Relaxed structures from a DFT study of the etch step (*N)2(*NH)Si(OCH3) + HF(g) → (*N)2(*NH)SiF + CH3OH(g) (HF replacing OCH3) on β-Si3N4(0001) with 6.0 NH2 and 6.0 NH per nm²

They can include metastable forms, forms that only their symmetry keeps from distorting, and reference structures, such as a clean host or a free molecule. Many lattices were held, and may come from another functional. Learned potentials proposed many of the starting structures, and made any amorphous part.

A slab (1 C, 1 F, 47 H, 68 N, 1 O and 45 Si atoms), relaxed in r2SCAN+rVV10 with the first 60 atoms held:
163
Lattice="13.1581 0 0 -6.5791 11.3953 0 0 0 25" pbc="T T F"
H 10.907 0.976 6
H 6.859 1.361 6
H 1.971 1.461 6
H 4.328 4.775 6
H 0.28 5.159 6
H 8.55 5.26 6
H -2.251 8.573 6
H 6.859 8.958 6
H 1.971 9.058 6
H 4.546 1.866 6.36
H -0.657 2.727 6.36
H 9.269 3.005 6.359
H -2.033 5.664 6.36
H 5.922 6.525 6.36
H 2.689 6.803 6.359
H 4.546 9.463 6.36
H -0.657 10.323 6.36
H -3.89 10.602 6.359
N 8.772 0 7.197
Si 10.487 0.212 7.197
Si 7.731 1.379 7.197
Si 1.52 2.207 7.197
N -0.203 2.392 7.197
N 4.609 2.426 7.197
N 8.752 2.779 7.197
N 2.193 3.798 7.197
Si 3.908 4.011 7.197
Si 1.152 5.177 7.197
Si 8.099 6.006 7.197
N -1.97 6.225 7.197
N 6.376 6.191 7.197
N 2.173 6.577 7.197
N -4.386 7.597 7.197
Si -2.672 7.809 7.197
Si 7.731 8.975 7.197
Si 1.52 9.804 7.197
N -0.203 9.989 7.197
N 4.609 10.023 7.197
N -4.406 10.375 7.197
N 4.386 0 8.649
N 10.985 1.02 8.649
N 1.97 1.372 8.649
N 6.783 1.406 8.649
Si 5.059 1.591 8.649
Si -1.152 2.42 8.649
Si 9.251 3.586 8.649
N -2.193 3.799 8.649
N 4.406 4.818 8.649
N 0.203 5.205 8.649
N 8.549 5.171 8.649
Si -1.52 5.389 8.649
Si 5.427 6.218 8.649
Si 2.672 7.384 8.649
N 4.386 7.597 8.649
N -2.173 8.617 8.649
N 1.97 8.969 8.649
N 6.782 9.003 8.649
Si 5.059 9.188 8.649
Si -1.152 10.017 8.649
Si -3.908 11.183 8.649
N 8.773 0 10.131
Si 10.493 0.198 10.101
Si 7.74 1.391 10.102
Si 1.508 2.212 10.095
N -0.217 2.388 10.096
N 4.615 2.413 10.098
N 8.76 2.793 10.093
N 2.193 3.8 10.131
Si 3.915 4.001 10.102
Si 1.159 5.192 10.1
Si 8.085 6.008 10.101
N -1.963 6.212 10.09
N 6.359 6.187 10.095
N 2.182 6.592 10.095
N -4.387 7.598 10.127
Si -2.665 7.799 10.106
Si 7.737 8.985 10.102
Si 1.503 9.806 10.101
N -0.221 9.988 10.096
N 4.618 10.009 10.095
N -4.403 10.392 10.094
Si -1.507 5.386 11.548
N 4.387 0 11.641
N 10.994 0.998 11.557
N 1.96 1.381 11.559
N 6.799 1.419 11.557
Si 5.081 1.582 11.553
Si -1.171 2.407 11.551
Si 9.245 3.608 11.552
N -2.192 3.798 11.637
N 4.406 4.801 11.559
N 0.215 5.219 11.552
N 8.531 5.179 11.554
Si 5.418 6.205 11.559
Si 2.67 7.407 11.554
N 4.388 7.597 11.647
N -2.171 8.593 11.561
N 1.95 8.976 11.556
N 6.796 9.014 11.555
Si 5.078 9.184 11.557
Si -1.168 9.996 11.558
Si -3.907 11.192 11.552
N -0.166 2.438 12.942
N 4.56 2.455 12.931
N 8.756 2.732 12.931
N -2.015 6.244 12.924
N 6.422 6.213 12.942
N 2.176 6.533 12.937
N -0.16 10.028 12.936
N 4.561 10.048 12.937
N -4.413 10.324 12.925
Si 10.474 0.223 13.019
Si 7.732 1.371 13.021
Si 1.521 2.246 12.971
Si 3.898 4.026 13.023
Si 1.138 5.183 13.016
Si 8.122 6.011 13.022
Si -2.678 7.812 13.044
Si 7.723 8.961 13.02
Si 1.532 9.81 13.019
N 8.77 0.001 13.181
N 2.188 3.812 13.174
N -4.388 7.603 13.17
H 9.5 2.707 13.628
H -0.499 3.157 13.588
H -2.404 5.616 13.627
H 2.931 6.492 13.623
H 6.088 6.899 13.621
H 4.154 9.413 13.626
H -0.527 10.677 13.633
H 4.441 1.838 13.728
H -3.754 10.426 13.689
N 10.917 1.128 14.423
N 6.758 1.326 14.44
O 1.912 1.409 14.388
N 4.339 4.912 14.434
N 0.139 5.109 14.424
N 8.689 5.185 14.423
N 6.725 8.891 14.428
N 2.088 8.975 14.426
H 11.903 1.317 14.545
N -2.138 8.492 14.522
H -1.183 8.827 14.512
H 8.366 4.247 14.606
H 5.314 5.141 14.566
H -0.527 5.861 14.559
H 1.76 8.027 14.557
H 6.081 9.656 14.572
H 6.192 2.125 14.687
H 3.051 0.604 14.794
H -2.708 9.163 15.018
F 3.81 0.097 15.164
H 10.494 0.799 15.281
H 7.194 0.923 15.258
H 3.893 4.627 15.295
H 0.649 4.923 15.278
H 8.761 5.743 15.262
H 7.226 8.665 15.278
H 2.013 9.507 15.283
H 0.462 2.367 15.547
C 1.487 1.994 15.622
H 2.143 2.826 15.901
H 1.536 1.221 16.39

A slab (1 C, 1 F, 47 H, 68 N, 1 O and 45 Si atoms), relaxed in r2SCAN+rVV10 with the first 60 atoms held:
163
Lattice="13.1581 0 0 -6.5791 11.3953 0 0 0 25" pbc="T T F"
H 10.907 0.976 6
H 6.859 1.361 6
H 1.971 1.461 6
H 4.328 4.775 6
H 0.28 5.159 6
H 8.55 5.26 6
H -2.251 8.573 6
H 6.859 8.958 6
H 1.971 9.058 6
H 4.546 1.866 6.36
H -0.657 2.727 6.36
H 9.269 3.005 6.359
H -2.033 5.664 6.36
H 5.922 6.525 6.36
H 2.689 6.803 6.359
H 4.546 9.463 6.36
H -0.657 10.323 6.36
H -3.89 10.602 6.359
N 8.772 0 7.197
Si 10.487 0.212 7.197
Si 7.731 1.379 7.197
Si 1.52 2.207 7.197
N -0.203 2.392 7.197
N 4.609 2.426 7.197
N 8.752 2.779 7.197
N 2.193 3.798 7.197
Si 3.908 4.011 7.197
Si 1.152 5.177 7.197
Si 8.099 6.006 7.197
N -1.97 6.225 7.197
N 6.376 6.191 7.197
N 2.173 6.577 7.197
N -4.386 7.597 7.197
Si -2.672 7.809 7.197
Si 7.731 8.975 7.197
Si 1.52 9.804 7.197
N -0.203 9.989 7.197
N 4.609 10.023 7.197
N -4.406 10.375 7.197
N 4.386 0 8.649
N 10.985 1.02 8.649
N 1.97 1.372 8.649
N 6.783 1.406 8.649
Si 5.059 1.591 8.649
Si -1.152 2.42 8.649
Si 9.251 3.586 8.649
N -2.193 3.799 8.649
N 4.406 4.818 8.649
N 0.203 5.205 8.649
N 8.549 5.171 8.649
Si -1.52 5.389 8.649
Si 5.427 6.218 8.649
Si 2.672 7.384 8.649
N 4.386 7.597 8.649
N -2.173 8.617 8.649
N 1.97 8.969 8.649
N 6.782 9.003 8.649
Si 5.059 9.188 8.649
Si -1.152 10.017 8.649
Si -3.908 11.183 8.649
N 8.771 0 10.129
Si 10.492 0.2 10.102
Si 7.739 1.391 10.101
Si 1.507 2.216 10.085
N -0.218 2.389 10.1
N 4.615 2.415 10.094
N 8.762 2.793 10.096
N 2.192 3.804 10.125
Si 3.914 4.002 10.101
Si 1.158 5.194 10.102
Si 8.086 6.005 10.102
N -1.962 6.209 10.096
N 6.361 6.187 10.094
N 2.181 6.593 10.096
N -4.386 7.595 10.129
Si -2.666 7.796 10.102
Si 7.737 8.984 10.102
Si 1.505 9.805 10.101
N -0.22 9.991 10.095
N 4.618 10.011 10.094
N -4.402 10.389 10.095
N 1.976 1.389 11.529
N 10.983 1.002 11.557
N 6.792 1.42 11.553
Si 5.073 1.585 11.551
Si -1.161 2.395 11.566
Si 9.251 3.601 11.559
N 4.41 4.804 11.555
N 0.215 5.216 11.556
N 8.537 5.175 11.556
Si -1.505 5.385 11.561
Si 5.418 6.21 11.557
Si 2.668 7.405 11.557
N 4.386 7.599 11.648
N -2.174 8.603 11.553
N 1.951 8.975 11.554
N 6.795 9.01 11.553
Si 5.077 9.187 11.558
Si -1.166 10.004 11.556
Si -3.915 11.195 11.557
N 4.383 0 11.652
N -2.184 3.792 11.662
Si 1.548 2.244 12.948
N 4.559 2.46 12.93
N 8.752 2.726 12.939
N 6.421 6.217 12.94
N -2.015 6.258 12.938
N 2.17 6.531 12.938
N -0.16 10.011 12.936
N 4.569 10.057 12.935
N -4.441 10.35 12.942
Si 10.47 0.225 13.023
Si 7.722 1.364 13.013
N -0.141 2.371 12.955
Si 3.9 4.035 13.02
Si 1.138 5.174 13.02
Si 8.119 6.013 13.017
Si -2.686 7.832 13.02
Si 7.714 8.968 13.025
Si 1.535 9.804 13.019
N 8.762 0 13.172
N 2.193 3.809 13.165
N -4.389 7.605 13.173
H 9.511 2.678 13.621
H -2.43 5.627 13.625
H 2.921 6.495 13.628
H 6.092 6.913 13.613
H 4.199 9.424 13.645
H -0.515 10.667 13.631
H 4.309 1.832 13.686
H -0.502 3.01 13.665
H -3.739 10.378 13.68
F 2.074 1.422 14.242
N 10.886 1.124 14.44
N 6.725 1.312 14.43
N 4.331 4.921 14.432
N 0.148 5.081 14.429
N 8.684 5.184 14.423
N -2.245 8.727 14.429
N 6.718 8.872 14.432
N 2.093 8.978 14.426
H 6.154 2.126 14.615
H 8.381 4.228 14.552
H 5.304 5.162 14.564
H -0.524 5.819 14.586
H 1.775 8.031 14.578
H -1.261 8.902 14.583
H 6.12 9.665 14.628
H 11.864 1.099 14.705
H 10.335 0.824 15.237
H 0.945 0.26 15.264
H 7.229 1.037 15.264
H 3.896 4.607 15.289
H 0.641 4.836 15.278
H 8.615 5.716 15.28
H -2.705 8.424 15.278
H 7.245 8.645 15.268
H 2.08 9.521 15.279
O 0.308 0.19 15.99
H 0.204 2.278 16.132
C 0.397 1.387 16.746
H 1.378 1.5 17.223
H -0.367 1.335 17.524

A slab (1 C, 1 F, 47 H, 68 N, 1 O and 45 Si atoms), relaxed in r2SCAN+rVV10 with the first 60 atoms held:
163
Lattice="13.1581 0 0 -6.5791 11.3953 0 0 0 25" pbc="T T F"
H 10.907 0.976 6
H 6.859 1.361 6
H 1.971 1.461 6
H 4.328 4.775 6
H 0.28 5.159 6
H 8.55 5.26 6
H -2.251 8.573 6
H 6.859 8.958 6
H 1.971 9.058 6
H 4.546 1.866 6.36
H -0.657 2.727 6.36
H 9.269 3.005 6.359
H -2.033 5.664 6.36
H 5.922 6.525 6.36
H 2.689 6.803 6.359
H 4.546 9.463 6.36
H -0.657 10.323 6.36
H -3.89 10.602 6.359
N 8.772 0 7.197
Si 10.487 0.212 7.197
Si 7.731 1.379 7.197
Si 1.52 2.207 7.197
N -0.203 2.392 7.197
N 4.609 2.426 7.197
N 8.752 2.779 7.197
N 2.193 3.798 7.197
Si 3.908 4.011 7.197
Si 1.152 5.177 7.197
Si 8.099 6.006 7.197
N -1.97 6.225 7.197
N 6.376 6.191 7.197
N 2.173 6.577 7.197
N -4.386 7.597 7.197
Si -2.672 7.809 7.197
Si 7.731 8.975 7.197
Si 1.52 9.804 7.197
N -0.203 9.989 7.197
N 4.609 10.023 7.197
N -4.406 10.375 7.197
N 4.386 0 8.649
N 10.985 1.02 8.649
N 1.97 1.372 8.649
N 6.783 1.406 8.649
Si 5.059 1.591 8.649
Si -1.152 2.42 8.649
Si 9.251 3.586 8.649
N -2.193 3.799 8.649
N 4.406 4.818 8.649
N 0.203 5.205 8.649
N 8.549 5.171 8.649
Si -1.52 5.389 8.649
Si 5.427 6.218 8.649
Si 2.672 7.384 8.649
N 4.386 7.597 8.649
N -2.173 8.617 8.649
N 1.97 8.969 8.649
N 6.782 9.003 8.649
Si 5.059 9.188 8.649
Si -1.152 10.017 8.649
Si -3.908 11.183 8.649
N 8.773 0 10.13
Si 10.493 0.199 10.101
Si 7.738 1.389 10.101
Si 1.507 2.211 10.094
N -0.219 2.388 10.099
N 4.613 2.412 10.095
N 8.761 2.791 10.094
N 2.192 3.799 10.119
Si 3.913 4 10.099
Si 1.159 5.191 10.101
Si 8.087 6.007 10.101
N -1.963 6.211 10.095
N 6.362 6.192 10.092
N 2.181 6.592 10.095
N -4.386 7.598 10.129
Si -2.665 7.797 10.102
Si 7.737 8.986 10.101
Si 1.505 9.805 10.102
N -0.22 9.99 10.095
N 4.619 10.01 10.095
N -4.402 10.391 10.095
N 4.416 4.802 11.547
N 10.988 1.001 11.558
N 1.958 1.379 11.552
N 6.791 1.414 11.552
Si 5.072 1.584 11.553
Si -1.166 2.403 11.56
Si 9.247 3.602 11.555
N 0.214 5.217 11.553
N 8.539 5.176 11.552
Si -1.504 5.387 11.558
Si 5.42 6.207 11.555
Si 2.668 7.402 11.557
N -2.169 8.599 11.555
N 1.952 8.974 11.555
N 6.794 9.015 11.555
Si 5.076 9.185 11.559
Si -1.165 10.003 11.556
Si -3.916 11.193 11.559
N -2.19 3.796 11.654
N 4.388 7.598 11.65
N -2.197 11.393 11.651
N 4.56 2.458 12.931
N 8.743 2.727 12.933
N 6.426 6.207 12.934
N -2.003 6.255 12.942
N 2.168 6.535 12.941
N -0.163 10.011 12.939
N 4.563 10.054 12.944
N -4.423 10.331 12.94
Si 10.464 0.229 13.02
Si 7.717 1.364 13.015
Si 1.533 2.246 12.975
N -0.16 2.398 12.955
Si 3.904 4.038 13.014
Si 1.143 5.172 13.016
Si 8.121 6.005 13.017
Si -2.677 7.825 13.021
Si 7.723 8.952 13.018
Si 1.531 9.802 13.019
N 2.2 3.81 13.116
N -4.381 7.595 13.175
N 2.182 11.393 13.176
H 9.497 2.678 13.62
H -0.478 3.112 13.617
H -2.416 5.623 13.63
H 2.925 6.477 13.625
H 6.089 6.882 13.622
H 4.124 9.419 13.614
H -0.51 10.679 13.627
H 4.291 1.833 13.684
H -3.696 10.326 13.655
N 10.868 1.148 14.424
N 6.722 1.303 14.43
O 2.017 1.544 14.426
N 4.309 4.923 14.429
N 0.173 5.04 14.433
N 8.689 5.176 14.423
N -2.246 8.727 14.432
N 6.711 8.837 14.413
N 2.1 8.979 14.425
H 0.485 0.133 14.555
H 11.832 1.403 14.58
H 6.134 2.104 14.619
H 8.372 4.226 14.561
H 5.282 5.14 14.595
H -0.491 5.774 14.634
H 1.802 8.023 14.567
H -1.262 8.913 14.574
H 5.999 9.54 14.552
C 1.208 0.641 15.19
H 10.419 0.846 15.278
H 7.22 1.024 15.266
H 3.834 4.604 15.266
H 0.688 4.752 15.259
H 8.626 5.713 15.278
H -2.679 8.388 15.281
H 7.193 8.618 15.275
H 2.05 9.515 15.282
H 2.305 2.679 15.457
H -4.72 11.288 15.646
H 0.697 1.204 15.979
F 2.385 3.311 16.188

A slab (1 C, 1 F, 47 H, 68 N, 1 O and 45 Si atoms), relaxed in r2SCAN+rVV10 with the first 60 atoms held:
163
Lattice="13.1581 0 0 -6.5791 11.3953 0 0 0 25" pbc="T T F"
H 10.907 0.976 6
H 6.859 1.361 6
H 1.971 1.461 6
H 4.328 4.775 6
H 0.28 5.159 6
H 8.55 5.26 6
H -2.251 8.573 6
H 6.859 8.958 6
H 1.971 9.058 6
H 4.546 1.866 6.36
H -0.657 2.727 6.36
H 9.269 3.005 6.359
H -2.033 5.664 6.36
H 5.922 6.525 6.36
H 2.689 6.803 6.359
H 4.546 9.463 6.36
H -0.657 10.323 6.36
H -3.89 10.602 6.359
N 8.772 0 7.197
Si 10.487 0.212 7.197
Si 7.731 1.379 7.197
Si 1.52 2.207 7.197
N -0.203 2.392 7.197
N 4.609 2.426 7.197
N 8.752 2.779 7.197
N 2.193 3.798 7.197
Si 3.908 4.011 7.197
Si 1.152 5.177 7.197
Si 8.099 6.006 7.197
N -1.97 6.225 7.197
N 6.376 6.191 7.197
N 2.173 6.577 7.197
N -4.386 7.597 7.197
Si -2.672 7.809 7.197
Si 7.731 8.975 7.197
Si 1.52 9.804 7.197
N -0.203 9.989 7.197
N 4.609 10.023 7.197
N -4.406 10.375 7.197
N 4.386 0 8.649
N 10.985 1.02 8.649
N 1.97 1.372 8.649
N 6.783 1.406 8.649
Si 5.059 1.591 8.649
Si -1.152 2.42 8.649
Si 9.251 3.586 8.649
N -2.193 3.799 8.649
N 4.406 4.818 8.649
N 0.203 5.205 8.649
N 8.549 5.171 8.649
Si -1.52 5.389 8.649
Si 5.427 6.218 8.649
Si 2.672 7.384 8.649
N 4.386 7.597 8.649
N -2.173 8.617 8.649
N 1.97 8.969 8.649
N 6.782 9.003 8.649
Si 5.059 9.188 8.649
Si -1.152 10.017 8.649
Si -3.908 11.183 8.649
N 8.774 -0.001 10.124
Si 10.493 0.2 10.101
Si 7.738 1.388 10.105
Si 1.509 2.213 10.092
N -0.217 2.387 10.099
N 4.615 2.414 10.097
N 8.761 2.791 10.093
N 2.193 3.801 10.122
Si 3.914 4.002 10.1
Si 1.161 5.192 10.099
Si 8.086 6.008 10.1
N -1.962 6.211 10.093
N 6.36 6.19 10.094
N 2.182 6.594 10.097
N 8.77 7.598 10.121
Si -2.668 7.796 10.104
Si 7.736 8.984 10.1
Si 1.506 9.807 10.101
N -0.22 9.987 10.097
N 4.618 10.01 10.096
N -4.405 10.391 10.096
N 1.97 1.387 11.547
N 8.544 5.181 11.548
N 10.992 1 11.557
N 6.797 1.405 11.559
Si 5.081 1.58 11.551
Si -1.16 2.399 11.563
Si 9.25 3.605 11.551
N 4.399 4.813 11.551
N 0.218 5.214 11.552
Si -1.502 5.382 11.551
Si 5.418 6.209 11.556
Si 2.668 7.407 11.558
N -2.181 8.595 11.56
N 1.95 8.977 11.556
N 6.793 9.012 11.552
Si 5.075 9.191 11.561
Si -1.174 9.995 11.551
Si -3.913 11.195 11.554
N -2.197 11.39 11.645
N -2.184 3.792 11.651
N 4.387 7.602 11.656
N 4.557 2.462 12.917
N 8.737 2.747 12.927
N -1.996 6.247 12.932
N 6.427 6.199 12.936
N 2.166 6.539 12.944
N -0.166 10.004 12.933
N 4.57 10.064 12.947
N -4.439 10.334 12.935
Si 10.458 0.235 13.021
Si 7.73 1.378 13.035
Si 1.55 2.245 12.973
N -0.146 2.398 12.959
Si 3.905 4.034 13.016
Si 1.14 5.177 13.015
Si 8.126 6.003 13.018
Si -2.677 7.807 13.04
Si 7.719 8.948 13.016
Si 1.529 9.809 13.018
N 2.198 3.816 13.152
N -4.385 7.599 13.157
N 2.178 11.392 13.15
H 9.474 2.723 13.632
H -0.472 3.112 13.616
H -2.394 5.618 13.63
H 2.918 6.498 13.632
H 6.096 6.881 13.62
H 4.142 9.428 13.623
H -3.796 10.468 13.708
H -0.625 10.48 13.701
H 4.593 1.905 13.762
N 10.832 1.157 14.422
O 2.018 1.426 14.378
N 4.344 4.904 14.436
N 0.15 5.069 14.427
N 8.701 5.197 14.427
N 6.722 8.839 14.42
N 2.086 8.994 14.433
N 6.913 1.522 14.54
N -2.155 8.468 14.536
H 11.777 1.424 14.639
H 8.394 4.259 14.639
H 5.317 5.141 14.569
H -0.525 5.804 14.593
H 1.779 8.045 14.593
H -1.163 8.656 14.608
H 6.016 9.543 14.579
H 0.375 0.192 14.715
H 3.256 0.794 14.748
H 6.375 2.368 14.674
H 6.43 0.752 14.98
H -2.666 9.21 14.992
F 4.039 0.273 15.072
H 10.269 0.982 15.242
C 1.049 0.851 15.261
H 3.907 4.588 15.292
H 0.658 4.837 15.271
H 8.792 5.772 15.253
H 7.199 8.576 15.271
H 2.068 9.546 15.281
H 0.486 1.643 15.767
H 1.591 0.27 16.011

A slab (1 C, 1 F, 47 H, 68 N, 1 O and 45 Si atoms), relaxed in r2SCAN+rVV10 with the first 60 atoms held:
163
Lattice="13.1581 0 0 -6.5791 11.3953 0 0 0 25" pbc="T T F"
H 10.907 0.976 6
H 6.859 1.361 6
H 1.971 1.461 6
H 4.328 4.775 6
H 0.28 5.159 6
H 8.55 5.26 6
H -2.251 8.573 6
H 6.859 8.958 6
H 1.971 9.058 6
H 4.546 1.866 6.36
H -0.657 2.727 6.36
H 9.269 3.005 6.359
H -2.033 5.664 6.36
H 5.922 6.525 6.36
H 2.689 6.803 6.359
H 4.546 9.463 6.36
H -0.657 10.323 6.36
H -3.89 10.602 6.359
N 8.772 0 7.197
Si 10.487 0.212 7.197
Si 7.731 1.379 7.197
Si 1.52 2.207 7.197
N -0.203 2.392 7.197
N 4.609 2.426 7.197
N 8.752 2.779 7.197
N 2.193 3.798 7.197
Si 3.908 4.011 7.197
Si 1.152 5.177 7.197
Si 8.099 6.006 7.197
N -1.97 6.225 7.197
N 6.376 6.191 7.197
N 2.173 6.577 7.197
N -4.386 7.597 7.197
Si -2.672 7.809 7.197
Si 7.731 8.975 7.197
Si 1.52 9.804 7.197
N -0.203 9.989 7.197
N 4.609 10.023 7.197
N -4.406 10.375 7.197
N 4.386 0 8.649
N 10.985 1.02 8.649
N 1.97 1.372 8.649
N 6.783 1.406 8.649
Si 5.059 1.591 8.649
Si -1.152 2.42 8.649
Si 9.251 3.586 8.649
N -2.193 3.799 8.649
N 4.406 4.818 8.649
N 0.203 5.205 8.649
N 8.549 5.171 8.649
Si -1.52 5.389 8.649
Si 5.427 6.218 8.649
Si 2.672 7.384 8.649
N 4.386 7.597 8.649
N -2.173 8.617 8.649
N 1.97 8.969 8.649
N 6.782 9.003 8.649
Si 5.059 9.188 8.649
Si -1.152 10.017 8.649
Si -3.908 11.183 8.649
N 8.774 -0.001 10.123
Si 10.493 0.199 10.1
Si 7.739 1.387 10.105
Si 1.507 2.209 10.096
N -0.218 2.386 10.097
N 4.617 2.414 10.097
N 8.759 2.792 10.092
N 2.191 3.799 10.13
Si 3.913 4.001 10.101
Si 1.159 5.192 10.1
Si 8.083 6.008 10.101
N -1.963 6.211 10.091
N 6.358 6.189 10.095
N 2.18 6.593 10.096
N 8.77 7.598 10.127
Si -2.668 7.796 10.101
Si 7.737 8.988 10.102
Si 1.507 9.806 10.101
N -0.219 9.987 10.096
N 4.619 10.01 10.094
N -4.402 10.392 10.095
Si -1.507 5.383 11.549
N 4.388 0 11.64
N 10.99 0.998 11.556
N 1.96 1.378 11.557
N 6.802 1.41 11.562
Si 5.085 1.584 11.553
Si -1.169 2.402 11.556
Si 9.245 3.605 11.55
N -2.191 3.795 11.64
N 4.398 4.809 11.554
N 0.215 5.221 11.553
N 8.533 5.179 11.553
Si 5.413 6.209 11.556
Si 2.667 7.408 11.556
N 4.386 7.601 11.649
N -2.174 8.595 11.555
N 1.947 8.977 11.557
N 6.796 9.019 11.556
Si 5.077 9.189 11.558
Si -1.17 9.999 11.551
Si -3.906 11.19 11.557
N -0.161 2.425 12.947
N 4.559 2.463 12.92
N 8.751 2.74 12.929
N -2.019 6.243 12.928
N 6.418 6.215 12.939
N 2.171 6.536 12.941
N -0.167 9.997 12.935
N 4.561 10.055 12.938
N -4.398 10.322 12.935
Si 10.463 0.227 13.02
Si 7.733 1.377 13.04
Si 1.528 2.24 12.973
Si 3.897 4.03 13.018
Si 1.139 5.18 13.016
Si 8.115 6.007 13.019
Si -2.685 7.814 13.021
Si 7.726 8.968 13.021
Si 1.53 9.808 13.022
N 2.188 3.811 13.173
N 8.767 7.598 13.179
N 2.181 11.392 13.16
H 9.493 2.714 13.629
H -0.498 3.133 13.601
H -2.44 5.612 13.612
H 2.926 6.494 13.627
H 6.088 6.907 13.615
H 4.161 9.42 13.629
H 4.508 1.876 13.745
H -3.684 10.333 13.661
H -0.637 10.462 13.704
N 10.883 1.135 14.422
O 1.943 1.393 14.376
N 4.341 4.912 14.432
N 0.136 5.099 14.421
N 8.68 5.18 14.427
N -2.228 8.66 14.445
N 6.719 8.888 14.424
N 2.082 8.99 14.436
N 6.908 1.525 14.539
H -0.548 5.835 14.539
H 11.859 1.308 14.611
H 6.326 2.349 14.631
H 8.375 4.23 14.586
H 5.316 5.151 14.553
H 1.772 8.041 14.595
H 6.076 9.657 14.564
H 3.198 0.729 14.745
H -1.255 8.774 14.684
H 6.421 0.747 14.962
F 4.047 0.387 15.11
H 10.357 0.919 15.258
H 3.915 4.605 15.296
H 0.636 4.918 15.282
H 8.649 5.728 15.277
H -2.803 8.525 15.263
H 7.223 8.679 15.277
H 2.073 9.541 15.284
C 1.516 1.951 15.62
H 0.466 2.258 15.573
H 2.125 2.823 15.885
H 1.634 1.182 16.386

A slab (1 C, 1 F, 47 H, 68 N, 1 O and 45 Si atoms), relaxed in r2SCAN+rVV10 with the first 60 atoms held:
163
Lattice="13.1581 0 0 -6.5791 11.3953 0 0 0 25" pbc="T T F"
H 10.907 0.976 6
H 6.859 1.361 6
H 1.971 1.461 6
H 4.328 4.775 6
H 0.28 5.159 6
H 8.55 5.26 6
H -2.251 8.573 6
H 6.859 8.958 6
H 1.971 9.058 6
H 4.546 1.866 6.36
H -0.657 2.727 6.36
H 9.269 3.005 6.359
H -2.033 5.664 6.36
H 5.922 6.525 6.36
H 2.689 6.803 6.359
H 4.546 9.463 6.36
H -0.657 10.323 6.36
H -3.89 10.602 6.359
N 8.772 0 7.197
Si 10.487 0.212 7.197
Si 7.731 1.379 7.197
Si 1.52 2.207 7.197
N -0.203 2.392 7.197
N 4.609 2.426 7.197
N 8.752 2.779 7.197
N 2.193 3.798 7.197
Si 3.908 4.011 7.197
Si 1.152 5.177 7.197
Si 8.099 6.006 7.197
N -1.97 6.225 7.197
N 6.376 6.191 7.197
N 2.173 6.577 7.197
N -4.386 7.597 7.197
Si -2.672 7.809 7.197
Si 7.731 8.975 7.197
Si 1.52 9.804 7.197
N -0.203 9.989 7.197
N 4.609 10.023 7.197
N -4.406 10.375 7.197
N 4.386 0 8.649
N 10.985 1.02 8.649
N 1.97 1.372 8.649
N 6.783 1.406 8.649
Si 5.059 1.591 8.649
Si -1.152 2.42 8.649
Si 9.251 3.586 8.649
N -2.193 3.799 8.649
N 4.406 4.818 8.649
N 0.203 5.205 8.649
N 8.549 5.171 8.649
Si -1.52 5.389 8.649
Si 5.427 6.218 8.649
Si 2.672 7.384 8.649
N 4.386 7.597 8.649
N -2.173 8.617 8.649
N 1.97 8.969 8.649
N 6.782 9.003 8.649
Si 5.059 9.188 8.649
Si -1.152 10.017 8.649
Si -3.908 11.183 8.649
N 8.773 -0.001 10.13
Si 10.493 0.197 10.1
Si 7.739 1.389 10.102
Si 1.507 2.209 10.097
N -0.218 2.388 10.095
N 4.616 2.414 10.097
N 8.759 2.792 10.092
N 2.192 3.799 10.132
Si 3.914 4 10.102
Si 1.159 5.192 10.1
Si 8.084 6.008 10.101
N -1.963 6.212 10.091
N 6.358 6.187 10.095
N 2.182 6.591 10.095
N -4.386 7.598 10.128
Si -2.665 7.798 10.103
Si 7.738 8.988 10.103
Si 1.504 9.805 10.102
N -0.22 9.989 10.095
N 4.619 10.009 10.095
N -4.402 10.393 10.095
Si -1.173 2.408 11.549
Si 9.245 3.606 11.549
Si -1.508 5.387 11.55
N 4.387 0 11.639
N 10.993 0.998 11.555
N 1.955 1.377 11.561
N 6.8 1.419 11.558
Si 5.081 1.583 11.554
N -2.194 3.799 11.636
N 4.404 4.8 11.559
N 0.215 5.222 11.554
N 8.529 5.177 11.553
Si 5.415 6.204 11.558
Si 2.67 7.405 11.554
N 4.388 7.597 11.646
N -2.166 8.594 11.557
N 1.948 8.974 11.557
N 6.798 9.017 11.557
Si 5.079 9.183 11.557
Si -1.166 10.001 11.557
Si -3.908 11.19 11.56
N -0.172 2.443 12.939
N 4.562 2.452 12.933
N 8.76 2.729 12.928
N -2.023 6.243 12.929
N 6.418 6.213 12.942
N 2.179 6.53 12.938
N -0.163 10.022 12.939
N 4.561 10.046 12.936
N -4.399 10.323 12.937
Si 10.474 0.222 13.017
Si 7.734 1.37 13.023
Si 1.513 2.24 12.976
Si 3.897 4.021 13.023
Si 1.142 5.178 13.015
Si 8.115 6.008 13.018
Si -2.682 7.819 13.027
Si 7.728 8.967 13.023
Si 1.53 9.808 13.019
N 2.187 3.806 13.175
N 8.77 7.596 13.18
N 2.192 11.394 13.177
H 9.508 2.698 13.621
H -0.504 3.161 13.587
H -2.443 5.611 13.612
H 2.936 6.484 13.621
H 6.087 6.906 13.616
H 4.148 9.412 13.621
H -0.524 10.686 13.625
H 4.43 1.831 13.726
H -3.675 10.317 13.655
N 10.917 1.128 14.419
N 6.777 1.319 14.444
O 1.883 1.396 14.388
N 4.333 4.911 14.434
N 0.137 5.109 14.42
N 8.68 5.173 14.421
N -2.234 8.682 14.432
N 6.719 8.886 14.424
N 2.09 8.975 14.427
H 11.903 1.316 14.542
H -0.541 5.853 14.527
H 8.359 4.226 14.568
H 5.311 5.139 14.56
H 1.767 8.026 14.561
H -1.288 8.984 14.596
H 6.072 9.652 14.558
H 6.141 2.059 14.693
H 3.119 0.697 14.809
F 3.949 0.367 15.201
H 10.491 0.805 15.278
H 7.181 0.879 15.257
H 3.905 4.601 15.296
H 0.642 4.946 15.282
H 8.646 5.715 15.275
H -2.771 8.562 15.276
H 7.226 8.688 15.277
H 2.027 9.51 15.283
H 0.437 2.37 15.541
C 1.455 1.976 15.622
H 2.123 2.793 15.918
H 1.481 1.195 16.383
